Relaxed surfaces of Cu7Sn6Bi3 (R-3m)

Miller indices refer to the conventional cell with roughly a = 4.1 Å, c = 66.9 Å. A slab's termination, or an adsorbate's site, needn't be the most stable one. Unless it was free, the lattice is the bulk crystal's, which may come from another functional.

A (0001) slab (3 Bi, 7 Cu and 6 Sn atoms), relaxed in r2SCAN+rVV10 with the first 9 atoms held:
16
Lattice="4.1239 0 0 -2.062 3.5714 0 0 0 34.4964" pbc="T T F"
Sn 0 0 12.395
Cu 0 2.381 13.653
Sn 2.062 1.19 14.9
Cu 0 2.381 16.148
Sn 0 0 17.395
Cu 0 2.381 18.643
Sn 2.062 1.19 19.9
Cu 0 2.381 21.133
Sn 0 0 22.392
Bi 0 0 7.336
Cu 0 2.381 8.658
Sn 2.062 1.19 9.791
Cu 0 2.381 11.166
Cu 0 2.381 23.598
Bi 2.062 1.19 25.243
Bi 0 0 27.277

A (1 1 -2 18) slab (18 Bi, 42 Cu and 36 Sn atoms), relaxed in r2SCAN+rVV10 with the first 42 atoms held:
96
Lattice="7.1429 0 0 2.381 25.4474 0 0 0 24.7322" pbc="T T F"
Cu 2.381 13.071 10.241
Sn 1.19 0.444 10.295
Sn 8.333 17.34 10.256
Cu 2.381 21.613 10.274
Cu 5.952 9.896 10.834
Sn 7.143 14.148 10.84
Cu 3.571 1.517 10.891
Bi 4.762 5.706 10.863
Cu 5.952 18.43 10.863
Sn 4.762 22.712 10.885
Sn 1.19 10.968 11.43
Cu 2.381 15.247 11.451
Sn 3.571 19.52 11.469
Cu 2.381 23.789 11.484
Bi 5.952 2.78 11.594
Bi 7.143 7.63 11.933
Cu 5.952 12.068 12.042
Sn 4.762 16.337 12.058
Cu 5.952 20.61 12.076
Sn 7.143 24.889 12.097
Cu 2.381 8.893 12.636
Sn 3.571 13.146 12.642
Cu 7.143 0.514 12.693
Bi 1.19 4.704 12.664
Cu 2.381 17.428 12.664
Sn 8.333 21.709 12.687
Sn 4.762 9.966 13.232
Cu 5.952 14.245 13.253
Sn 7.143 18.518 13.271
Cu 5.952 22.787 13.286
Bi 2.381 1.778 13.396
Bi 3.571 6.627 13.735
Cu 2.381 11.066 13.844
Sn 8.333 15.335 13.86
Cu 2.381 19.608 13.877
Sn 3.571 23.887 13.898
Cu 5.952 7.891 14.438
Sn 7.143 12.144 14.444
Bi 4.762 3.701 14.466
Cu 5.952 16.425 14.466
Sn 4.762 20.707 14.489
Cu 5.952 24.959 14.495
Bi 3.594 7.692 7.242
Sn 7.223 16.196 7.421
Sn 4.699 24.692 7.429
Sn 1.351 13.163 7.604
Sn 3.373 21.719 7.634
Bi 5.539 5.394 7.892
Cu 7.131 0.148 7.996
Cu 2.409 17.15 7.99
Sn 4.694 1.044 8.123
Bi 6.948 9.506 8.232
Sn 4.823 18.083 8.189
Cu 6.033 14.029 8.447
Cu 5.844 22.533 8.495
Bi 1.11 6.718 8.846
Cu 2.116 10.901 8.883
Sn 3.587 15.026 8.902
Sn 8.282 23.528 8.943
Cu 2.563 19.422 8.954
Cu 6.834 2.345 9.066
Cu 4.551 3.328 9.317
Sn 4.505 11.913 9.253
Sn 7.343 20.413 9.402
Cu 7.026 11.933 9.461
Cu 4.824 20.442 9.451
Cu 5.915 16.197 9.749
Bi 1.965 3.694 9.785
Cu 5.98 24.73 9.785
Bi 3.566 8.807 10.08
Cu 2.414 13.294 14.942
Cu 2.363 21.806 14.984
Bi 5.982 0.725 15.162
Sn 0.965 9.042 15.234
Cu 3.477 9.1 15.311
Cu 8.405 17.589 15.285
Sn 3.775 17.595 15.374
Cu 5.756 10.087 15.711
Bi 7.117 5.758 15.765
Sn 4.731 14.471 15.784
Cu 6.137 18.617 15.786
Sn 7.171 22.983 15.8
Cu 2.401 6.953 16.153
Cu 2.289 15.474 16.243
Bi 1.292 2.497 16.28
Cu 2.464 23.943 16.272
Sn 3.524 11.463 16.533
Sn 8.395 19.941 16.555
Cu 5.94 12.352 16.715
Cu 5.973 20.893 16.761
Bi 4.8 25.113 16.929
Sn 4.927 7.647 16.959
Bi 3.466 4.644 17.057
Sn 6.958 16.3 17.095
Sn 8.263 13.307 17.279
Sn 3.631 21.817 17.338

A (0 1 -1 11) slab (12 Bi, 28 Cu and 24 Sn atoms), relaxed in r2SCAN+rVV10 with the first 41 atoms held:
64
Lattice="4.1239 0 0 2.062 25.8069 0 0 0 31.2752" pbc="T T F"
Bi 4.124 20.974 11.625
Cu 4.124 25.571 11.569
Sn 2.062 23.882 11.956
Cu 4.124 8.022 12.287
Bi 4.124 17.869 12.56
Cu 2.062 1.91 12.833
Sn 2.062 11.857 13.164
Cu 2.062 21.616 13.385
Bi 4.124 14.764 13.495
Cu 4.124 10.168 13.551
Sn 4.124 5.739 13.706
Sn 2.062 8.501 13.951
Cu 2.062 4.06 14.099
Sn 4.124 25.425 14.246
Sn 4.124 2.381 14.492
Cu 2.062 23.758 14.647
Bi 2.062 19.162 14.703
Cu 4.124 12.31 14.813
Sn 4.124 22.069 15.034
Cu 2.062 6.21 15.365
Bi 2.062 16.057 15.638
Cu 4.124 0.098 15.91
Sn 4.124 10.045 16.242
Cu 4.124 19.804 16.462
Cu 2.062 8.356 16.629
Bi 2.062 12.952 16.572
Sn 2.062 3.927 16.784
Sn 4.124 6.689 17.029
Cu 4.124 2.247 17.176
Sn 2.062 23.613 17.324
Sn 2.062 0.568 17.569
Cu 4.124 21.946 17.724
Bi 4.124 17.35 17.78
Cu 2.062 10.498 17.89
Sn 2.062 20.257 18.111
Cu 4.124 4.397 18.442
Bi 4.124 14.245 18.715
Cu 4.124 24.092 18.988
Sn 2.062 8.232 19.319
Bi 4.124 11.14 19.65
Cu 4.124 6.543 19.706
Sn 2.063 0.035 8.343
Sn 2.062 3.266 8.252
Cu 4.125 1.599 8.594
Bi 2.064 22.126 9.166
Cu 2.064 25.008 9.658
Cu 4.124 3.746 9.824
Cu 4.126 23.611 10.069
Sn 2.062 7.54 10.742
Cu 4.124 5.91 11.05
Sn 4.124 1.468 11.204
Sn 2.062 4.319 11.344
Sn 4.124 1.976 19.928
Sn 2.062 4.818 20.069
Cu 2.062 0.383 20.227
Sn 2.062 24.555 20.534
Bi 2.062 13.457 20.875
Cu 4.123 8.498 21.203
Cu 2.062 2.537 21.45
Cu 2.061 7.05 21.605
Bi 2.06 9.805 22.287
Cu 2.061 4.669 22.679
Sn 4.123 6.236 22.936
Sn 4.124 2.983 23.014

A (1 1 -2 15) slab (18 Bi, 42 Cu and 36 Sn atoms), relaxed in r2SCAN+rVV10 with the first 37 atoms held:
96
Lattice="7.1429 0 0 -1.1905 24.5113 0 0 0 25.4674" pbc="T T F"
Sn 1.19 24.447 10.689
Cu 5.952 14.784 10.755
Bi 5.952 5.489 10.99
Bi 0 10.35 10.971
Cu 2.381 20.175 10.981
Cu 0 1.054 11.207
Sn 3.571 15.903 11.273
Sn 0 21.307 11.506
Cu 2.381 11.662 11.58
Sn 4.762 2.196 11.737
Cu 5.952 17.044 11.802
Bi 1.19 7.485 11.916
Cu 2.381 22.438 12.03
Sn 4.762 12.775 12.096
Cu 0 3.309 12.253
Sn 1.19 18.176 12.327
Cu 2.381 13.917 12.625
Sn 4.762 23.579 12.559
Bi 3.571 9.482 12.842
Bi 2.381 4.621 12.861
Cu 5.952 19.307 12.852
Cu 3.571 0.187 13.078
Sn 0 15.036 13.144
Sn 3.571 20.439 13.376
Cu 5.952 10.794 13.45
Sn 1.19 1.329 13.607
Cu 2.381 16.177 13.673
Bi 4.762 6.618 13.787
Cu 5.952 21.571 13.901
Sn 1.19 11.908 13.966
Cu 3.571 2.442 14.124
Sn 4.762 17.308 14.198
Sn 1.19 22.712 14.43
Cu 5.952 13.05 14.496
Bi 5.952 3.754 14.732
Bi 0 8.615 14.713
Cu 2.381 18.44 14.722
Bi 6.369 7.112 7.172
Bi 0.106 12.442 7.311
Sn -0.071 23.378 7.628
Sn 3.652 17.773 7.673
Sn 4.593 4.353 7.864
Cu 2.499 13.38 7.984
Bi 1.036 9.592 8.124
Cu 5.986 18.723 8.17
Sn 4.812 14.576 8.349
Sn 1.265 19.627 8.353
Cu 2.38 24.051 8.42
Sn 5.96 0.531 8.581
Cu 0.001 4.972 8.582
Cu 2.436 15.688 8.866
Cu -0.945 21.076 8.954
Bi 2.306 6.346 9.172
Bi 3.644 11.23 9.191
Cu 3.733 1.889 9.264
Sn -0.006 16.687 9.292
Cu 1.317 22.04 9.444
Sn 3.847 22.045 9.433
Bi 4.918 8.286 9.531
Cu 6.02 2.953 9.569
Cu 5.981 12.553 9.705
Sn 1.411 3.008 9.778
Cu 2.387 17.884 10.032
Sn 1.199 13.681 10.197
Cu 6.005 23.294 10.219
Cu 3.635 4.189 10.39
Sn 4.788 19.085 10.418
Cu -1.135 23.83 14.911
Sn 3.561 14.136 15.055
Cu 2.333 9.887 15.247
Sn 0 19.529 15.261
Cu 5.982 15.346 15.445
Cu 2.507 0.53 15.656
Cu 2.41 20.73 15.742
Sn 5.044 0.549 15.796
Sn 4.445 11.183 15.865
Cu 0.27 1.626 16.123
Bi 1.212 5.767 16.052
Cu -0.182 11.207 16.087
Sn 1.19 16.553 16.205
Sn 4.746 21.977 16.379
Cu 2.086 12.115 16.474
Cu 5.864 17.541 16.614
Bi 2.627 3.065 16.657
Bi 4.065 7.162 16.763
Cu 2.302 23.013 16.787
Cu 5.764 9.209 17.002
Sn 3.494 18.692 17.133
Sn -0.085 13.572 17.166
Cu 2.337 14.469 17.28
Cu 5.821 19.872 17.444
Bi 5.841 4.782 17.616
Sn 1.177 9.454 17.575
Sn -0.185 23.949 17.561
Sn 4.682 15.421 17.778
Sn 0.975 20.966 17.969

A (10-17) slab (12 Bi, 28 Cu and 24 Sn atoms), relaxed in r2SCAN+rVV10 with the first 39 atoms held:
64
Lattice="4.1239 0 0 -2.062 23.7477 0 0 0 31.105" pbc="T T F"
Bi 0 7.515 11.866
Cu 2.062 3.415 12.131
Sn 0 20.491 12.089
Bi 2.062 9.994 12.208
Cu 2.062 16.573 12.286
Sn 2.062 23.245 12.328
Bi 0 12.473 12.551
Cu 2.062 1.083 13.005
Cu 2.062 14.245 13.158
Sn 0 2.678 13.678
Sn 0 15.812 13.842
Sn 2.062 5.43 13.919
Cu 0 22.494 13.88
Sn 2.062 18.563 14.082
Cu 0 6.997 14.603
Cu 0 20.158 14.756
Bi 2.062 8.768 15.21
Sn 2.062 21.744 15.433
Cu 0 4.669 15.475
Bi 0 11.247 15.553
Cu 0 17.826 15.63
Sn 2.062 0.75 15.672
Bi 2.062 13.726 15.895
Cu 0 2.336 16.349
Cu 0 15.498 16.502
Sn 2.062 3.932 17.023
Cu 0 0 17.225
Sn 2.062 17.065 17.186
Sn 0 6.683 17.263
Sn 0 19.816 17.427
Cu 2.062 8.25 17.947
Cu 2.062 21.411 18.1
Bi 0 10.022 18.554
Cu 2.062 5.922 18.82
Sn 0 22.997 18.777
Bi 2.062 12.5 18.897
Sn 0 2.004 19.016
Cu 2.062 19.079 18.974
Bi 0 14.979 19.239
Sn 2.061 3.094 7.44
Cu -0.001 4.542 8.05
Bi 2.061 6.169 8.538
Cu -0.001 2.19 8.884
Sn 0 22.01 9.134
Cu 2.061 23.564 9.712
Bi -0.002 10.787 10.007
Sn 2.061 1.348 10.242
Sn 0 4.276 10.631
Cu 2.061 21.253 10.607
Sn -0.001 17.379 10.887
Cu 2.062 5.802 11.265
Cu 2.061 18.939 11.471
Cu 2.062 3.559 19.625
Cu 2.062 16.698 19.848
Sn 0 5.097 20.232
Cu 2.062 1.252 20.503
Sn 0 18.238 20.493
Sn 2.062 21.149 20.861
Cu 0 22.688 21.39
Sn 0 0.476 21.98
Cu 0 20.328 22.231
Bi 2.061 16.357 22.58
Cu -0.001 17.979 23.071
Sn 2.061 19.424 23.673

A (10-14) slab (9 Bi, 21 Cu and 18 Sn atoms), relaxed in r2SCAN+rVV10 with the first 20 atoms held:
48
Lattice="4.1239 0 0 0 22.7417 0 0 0 26.3878" pbc="T T F"
Sn 0 21.023 11.127
Cu 2.062 14.688 11.266
Cu 0 7.306 11.629
Sn 2.062 0.971 11.769
Cu 0 4.875 12.15
Sn 0 16.137 12.173
Bi 2.062 8.969 12.491
Cu 0 2.44 12.671
Sn 2.062 18.823 12.816
Cu 0 0 13.194
Bi 0 11.371 13.194
Sn 2.062 3.919 13.572
Cu 0 20.302 13.716
Bi 2.062 13.772 13.897
Sn 0 6.605 14.215
Cu 0 17.867 14.238
Sn 2.062 21.771 14.619
Cu 0 15.436 14.758
Cu 2.062 8.054 15.122
Sn 0 1.718 15.261
Sn 0 5.23 7.413
Cu 2.062 6.588 8.261
Sn 0 0.256 8.467
Cu 2.062 4.146 8.699
Bi 0 8.153 9.009
Cu 2.062 1.698 9.242
Sn 0 18.12 9.525
Bi 2.062 10.715 9.824
Cu 2.062 21.999 9.769
Sn 0 3.149 9.98
Cu 2.062 19.568 10.294
Bi 0 13.032 10.371
Sn 2.062 5.873 10.766
Cu 2.062 17.114 10.827
Cu 2.062 5.628 15.56
Sn 2.062 16.869 15.622
Bi 0 9.709 16.017
Cu 2.062 3.173 16.093
Sn 0 19.592 16.408
Cu 2.062 0.743 16.619
Bi 2.062 12.027 16.564
Sn 0 4.621 16.863
Cu 2.062 21.044 17.146
Bi 0 14.588 17.379
Cu 2.062 18.596 17.689
Sn 0 22.486 17.92
Cu 2.062 16.153 18.127
Sn 0 17.511 18.975

A (1 1 -2 30) slab (21 Bi, 49 Cu and 42 Sn atoms), relaxed in r2SCAN+rVV10 with the first 40 atoms held:
112
Lattice="7.1429 0 0 2.381 30.3263 0 0 0 24.875" pbc="T T F"
Sn 1.19 10.325 10.56
Cu 2.381 25.57 10.635
Sn 7.143 13.555 10.742
Cu 5.952 28.795 10.814
Sn 8.333 16.793 10.933
Sn 7.143 20.025 11.118
Cu 2.381 8.023 11.237
Sn 8.333 23.264 11.309
Cu 5.952 11.249 11.416
Sn 7.143 26.493 11.491
Cu 2.381 14.477 11.597
Bi 4.762 2.545 11.781
Bi 3.571 5.561 11.766
Cu 5.952 17.708 11.781
Bi 8.333 29.855 11.797
Cu 2.381 20.94 11.966
Sn 4.762 8.923 12.072
Cu 5.952 24.168 12.147
Sn 3.571 12.153 12.254
Cu 2.381 27.393 12.326
Sn 4.762 15.391 12.445
Sn 3.571 18.623 12.63
Cu 5.952 6.621 12.749
Sn 4.762 21.862 12.821
Cu 2.381 9.847 12.928
Sn 3.571 25.091 13.003
Cu 5.952 13.075 13.109
Bi 1.19 1.143 13.293
Bi 7.143 4.159 13.278
Cu 2.381 16.306 13.293
Bi 4.762 28.453 13.309
Cu 5.952 19.538 13.478
Sn 1.19 7.521 13.584
Cu 2.381 22.766 13.659
Sn 7.143 10.751 13.766
Cu 5.952 25.991 13.838
Sn 1.19 13.99 13.957
Sn 7.143 17.221 14.142
Cu 2.381 5.22 14.261
Sn 8.333 20.46 14.333
Bi 7.448 6.682 7.147
Bi 2.168 4.213 7.164
Bi 7.177 9.931 7.382
Cu 6.034 25.111 7.601
Sn 1.097 13.06 7.653
Sn 8.275 19.254 7.739
Sn 6.96 22.777 7.762
Sn 7.292 16.229 7.868
Sn 8.454 25.871 8.03
Bi 4.688 5.486 8.346
Cu 2.396 10.835 8.275
Sn 6.866 29.597 8.394
Cu 5.934 14.025 8.476
Bi 5.954 2.24 8.705
Cu 2.477 17.211 8.691
Cu 6.14 20.43 8.698
Bi 3.553 8.439 8.817
Sn 4.833 11.706 8.898
Cu 2.317 23.635 8.944
Sn 3.513 14.882 9.076
Cu 6.08 26.997 9.064
Sn 4.887 18.183 9.226
Sn 3.843 21.41 9.329
Cu 9.378 30.092 9.288
Cu 3.49 3.121 9.449
Cu 8.445 21.4 9.377
Cu 5.945 9.443 9.741
Sn 4.712 24.595 9.723
Cu 8.36 27.876 9.712
Sn 3.733 27.841 9.857
Bi 0.997 3.988 10.016
Cu 2.395 12.64 9.965
Cu 5.921 15.878 10.132
Bi 2.198 0.8 10.205
Bi 7.195 7.072 10.22
Cu 2.44 19.172 10.215
Cu 6.02 22.356 10.44
Cu 6.007 8.382 14.487
Sn 7.195 23.794 14.511
Cu 2.424 11.619 14.677
Bi 8.358 26.998 14.743
Cu 5.924 14.913 14.805
Bi 3.632 2.724 14.88
Cu 2.394 18.177 14.929
Cu 5.973 21.398 15.171
Sn 4.561 6.201 15.286
Cu 2.426 24.642 15.338
Bi 7.765 30.146 15.27
Cu 7.128 6.042 15.375
Sn 3.771 9.327 15.512
Cu 1.249 9.398 15.595
Sn 4.916 12.596 15.644
Cu 5.918 3.919 15.772
Sn 3.487 15.959 15.828
Sn 4.823 19.117 15.939
Cu 2.175 7.101 16.01
Cu 1.51 1.544 16.119
Sn 3.587 22.401 16.069
Cu 6.083 10.306 16.159
Cu 2.522 13.576 16.185
Bi 4.725 25.736 16.275
Bi 4.956 29.441 16.251
Cu 5.917 16.817 16.43
Cu 2.45 20.034 16.607
Sn 1.358 4.188 16.673
Cu 5.9 23.383 16.696
Sn 7.427 14.711 17.039
Sn 0.998 11.608 17.081
Sn 6.887 7.942 17.215
Sn 8.143 17.931 17.206
Sn 7.797 21.755 17.226
Bi 6.366 1.867 17.386

A (01-12) slab (9 Bi, 21 Cu and 18 Sn atoms), relaxed in r2SCAN+rVV10:
48
Lattice="4.1239 0 0 0 22.3647 0 0 0 25.8285" pbc="T T F"
Bi 0 13.364 7.283
Sn 0 18.363 7.921
Cu 2.062 14.598 8.417
Sn 0 1.018 8.511
Cu 2.062 17.071 8.913
Bi 0 10.851 8.978
Cu 2.062 19.531 9.136
Sn 0 6.012 9.184
Cu 2.062 22.03 9.469
Sn 0 15.624 9.627
Cu 2.062 2.117 9.749
Cu 2.062 4.62 10.108
Sn 0 20.651 10.3
Cu 2.062 7.062 10.423
Bi 2.062 12.574 10.54
Sn 0 3.236 10.898
Sn 2.062 18.059 11.346
Bi 0 8.271 11.727
Cu 0 14.197 11.895
Sn 2.062 0.61 11.955
Cu 0 16.65 12.29
Sn 2.062 5.586 12.611
Cu 0 19.111 12.616
Bi 2.062 10.422 12.914
Cu 0 21.604 12.914
Cu 0 1.733 13.213
Sn 2.062 15.257 13.218
Cu 0 4.194 13.539
Cu 0 6.647 13.934
Sn 2.062 20.234 13.873
Bi 0 12.573 14.102
Sn 2.062 2.785 14.482
Sn 0 17.608 14.93
Bi 2.062 8.27 15.289
Cu 2.062 13.782 15.405
Sn 0 0.193 15.529
Cu 2.062 16.224 15.72
Cu 2.062 18.727 16.08
Sn 0 5.219 16.201
Cu 2.062 21.178 16.359
Sn 0 14.832 16.645
Cu 2.062 1.313 16.692
Cu 2.062 3.773 16.916
Bi 0 9.993 16.85
Sn 0 19.825 17.318
Cu 2.062 6.246 17.411
Sn 0 2.481 17.908
Bi 0 7.48 18.545

A (20-25) slab (18 Bi, 42 Cu and 36 Sn atoms), relaxed in r2SCAN+rVV10 with the first 43 atoms held:
96
Lattice="4.1239 0 0 -2.062 44.8717 0 0 0 27.3263" pbc="T T F"
Cu 2.062 42.399 11.339
Sn 2.062 23.751 11.433
Sn 2.062 3.877 11.69
Cu 2.062 39.93 11.67
Cu 0 30.078 11.787
Bi 0 11.336 11.893
Cu 2.062 37.466 11.999
Sn 2.062 18.795 12.096
Cu 0 27.614 12.117
Cu 0 25.146 12.447
Sn 0 43.793 12.354
Sn 0 6.505 12.54
Bi 2.062 13.676 12.781
Cu 0 22.673 12.778
Bi 2.062 31.669 12.775
Sn 0 38.84 13.017
Cu 0 20.2 13.109
Sn 0 1.552 13.203
Cu 0 17.731 13.44
Sn 2.062 26.55 13.46
Cu 2.062 7.879 13.557
Bi 0 34.009 13.663
Cu 0 15.267 13.769
Cu 2.062 5.415 13.887
Sn 2.062 41.468 13.866
Sn 2.062 21.594 14.124
Cu 2.062 2.947 14.217
Sn 0 29.178 14.31
Cu 2.062 0.474 14.548
Bi 0 9.471 14.545
Bi 2.062 36.349 14.551
Sn 2.062 16.641 14.786
Cu 0 42.873 14.879
Sn 0 24.225 14.973
Sn 0 4.351 15.23
Cu 0 40.404 15.209
Cu 2.062 30.552 15.327
Bi 2.062 11.81 15.433
Cu 0 37.94 15.539
Sn 0 19.269 15.636
Cu 2.062 28.088 15.657
Sn 2.062 44.267 15.894
Cu 2.062 25.619 15.987
Sn -0.003 28.326 7.426
Sn -0.002 23.319 8.054
Cu 2.058 29.623 8.372
Cu 2.059 27.16 8.629
Sn 0 18.395 8.666
Cu 2.059 24.678 8.965
Sn 2.062 6.063 9.187
Bi -0.005 31.115 9.242
Cu 2.06 22.218 9.282
Bi 0.001 13.325 9.507
Cu 2.061 19.748 9.624
Sn -0.003 26.064 9.823
Sn 2.061 1.131 9.876
Cu 2.063 17.31 9.905
Cu 0.001 7.394 10.1
Cu 2.064 14.825 10.255
Bi 2.061 33.625 10.262
Cu 0 4.929 10.388
Sn -0.002 21.128 10.488
Sn -0.001 41.025 10.486
Cu 0 2.489 10.767
Sn 2.062 28.72 10.821
Bi 2.063 8.907 11.005
Bi 0.001 35.878 10.967
Cu 0 0.004 11.075
Sn 0.002 16.199 11.067
Sn 2.06 6.933 16.116
Cu 2.062 23.139 16.247
Bi 0.002 32.138 16.359
Sn 2.062 39.293 16.505
Cu 2.062 20.656 16.578
Sn 0.001 26.995 16.838
Sn 2.063 2.013 16.853
Cu 2.062 18.193 16.912
Cu -0.001 8.348 17.012
Bi 0.001 13.987 16.98
Bi 2.067 34.391 17.071
Cu 2.062 15.716 17.238
Cu -0.001 5.881 17.382
Sn 0 22.035 17.457
Sn 0.002 41.943 17.506
Cu 0 3.409 17.702
Bi 2.062 10.19 18.043
Cu 0.001 0.921 18.058
Sn 0.001 17.088 18.132
Bi 0.002 36.893 18.08
Cu 2.064 43.33 18.354
Sn 2.062 4.776 18.605
Cu 2.064 40.85 18.699
Cu 2.064 38.386 18.952
Sn 0.001 44.671 19.278
Bi -0.001 12.046 19.364
Sn 0.002 39.677 19.9

A (10-11) slab (18 Bi, 42 Cu and 36 Sn atoms), relaxed in r2SCAN+rVV10 with the first 34 atoms held:
96
Lattice="4.1239 0 0 0 44.5388 0 0 0 25.159" pbc="T T F"
Bi 0 11.23 10.796
Bi 2.062 33.5 10.796
Sn 0 6.363 11.057
Sn 2.062 28.632 11.057
Sn 0 1.373 11.324
Sn 2.062 23.642 11.324
Sn 2.062 18.65 11.591
Sn 0 40.919 11.591
Bi 2.062 13.492 11.867
Bi 0 35.761 11.867
Cu 2.062 7.652 12.18
Cu 0 29.921 12.18
Cu 2.062 5.169 12.313
Cu 0 27.439 12.313
Cu 2.062 2.682 12.446
Cu 0 24.952 12.446
Cu 2.062 0.191 12.58
Cu 0 22.46 12.58
Cu 0 19.969 12.713
Cu 2.062 42.238 12.713
Cu 0 17.482 12.846
Cu 2.062 39.751 12.846
Cu 0 14.999 12.979
Cu 2.062 37.269 12.979
Bi 0 9.159 13.292
Bi 2.062 31.429 13.292
Sn 0 4.002 13.568
Sn 2.062 26.271 13.568
Sn 2.062 21.278 13.835
Sn 0 43.548 13.835
Sn 2.062 16.288 14.102
Sn 0 38.558 14.102
Bi 2.062 11.421 14.363
Bi 0 33.691 14.363
Bi 0 33.6 6.861
Sn 2.062 6.245 7.647
Sn 0 28.474 7.673
Sn 2.062 1.255 7.917
Sn 0 23.451 7.913
Sn 0 18.491 8.151
Sn 2.062 40.766 8.197
Bi 2.062 35.341 8.33
Bi 0 13.374 8.551
Cu 0 5.002 8.746
Cu 0 7.473 8.699
Cu 2.062 29.768 8.689
Cu 2.062 27.273 8.795
Cu 2.062 24.759 8.919
Cu 0 0.035 9.036
Cu 0 2.513 8.956
Cu 2.062 22.281 9.067
Bi 0 31.478 9.083
Cu 2.062 19.784 9.192
Cu 0 42.062 9.205
Cu 2.062 17.325 9.302
Cu 0 39.566 9.325
Cu 2.062 14.81 9.423
Cu 0 37.077 9.494
Bi 2.062 8.894 9.725
Sn 2.062 3.84 9.894
Sn 0 26.065 9.901
Sn 0 21.083 10.172
Sn 2.062 43.39 10.152
Sn 0 16.111 10.362
Sn 2.062 38.42 10.5
Sn 2.062 6.501 14.659
Sn 0 28.81 14.797
Sn 2.062 1.531 15.007
Sn 0 23.838 14.987
Sn 0 18.856 15.258
Sn 2.062 41.081 15.265
Bi 2.062 36.027 15.434
Cu 0 7.844 15.665
Cu 2.062 30.11 15.736
Cu 0 5.355 15.834
Cu 2.062 27.596 15.857
Cu 0 2.859 15.954
Cu 2.062 25.137 15.967
Cu 0 0.347 16.123
Bi 0 13.443 16.076
Cu 2.062 22.64 16.092
Cu 2.062 20.162 16.24
Cu 0 42.407 16.203
Cu 2.062 17.648 16.364
Cu 0 39.918 16.413
Cu 2.062 15.152 16.47
Cu 0 37.448 16.46
Bi 0 31.547 16.608
Bi 2.062 9.58 16.829
Sn 2.062 4.154 16.962
Sn 0 26.429 17.008
Sn 0 21.47 17.246
Sn 2.062 43.665 17.242
Sn 0 16.446 17.486
Sn 2.062 38.675 17.512
Bi 0 11.321 18.298

A (10-11) slab (9 Bi, 21 Cu and 18 Sn atoms), relaxed in r2SCAN+rVV10 with the first 18 atoms held:
48
Lattice="4.1239 0 0 -2.062 22.2694 0 0 0 24.8984" pbc="T T F"
Sn 0 16.098 10.536
Bi 0 11.23 10.796
Sn 0 6.363 11.057
Sn 0 1.373 11.324
Sn 2.062 18.65 11.591
Bi 2.062 13.492 11.867
Cu 2.062 7.652 12.18
Cu 2.062 5.169 12.313
Cu 2.062 2.682 12.446
Cu 2.062 0.191 12.58
Cu 0 19.969 12.713
Cu 0 17.482 12.846
Cu 0 14.999 12.979
Bi 0 9.159 13.292
Sn 0 4.002 13.568
Sn 2.062 21.278 13.835
Sn 2.062 16.288 14.102
Bi 2.062 11.421 14.363
Bi 2.061 11.291 6.861
Sn 2.062 6.203 7.664
Sn 2.062 1.202 7.908
Sn 0 18.452 8.211
Bi -0.001 13.044 8.309
Cu -0.001 7.49 8.687
Cu 0 5 8.792
Cu 0 2.49 8.926
Cu -0.001 0.012 9.053
Bi 2.06 9.187 9.106
Cu 2.062 19.766 9.196
Cu 2.062 17.265 9.35
Cu 2.062 14.786 9.482
Sn 2.062 3.798 9.901
Sn -0.001 21.086 10.159
Sn 2.062 6.524 14.8
Sn 2.064 1.548 14.987
Sn 0.003 18.824 15.263
Bi 0.004 13.76 15.431
Cu -0.001 7.826 15.728
Cu 0.001 5.315 15.862
Cu 0.002 2.857 15.958
Cu 0.001 0.363 16.103
Cu 2.065 20.15 16.212
Cu 2.064 17.657 16.408
Cu 2.065 15.184 16.462
Bi 2.061 9.26 16.6
Sn 2.063 4.14 17.011
Sn 0.001 21.428 17.23
Sn 0.003 16.423 17.51
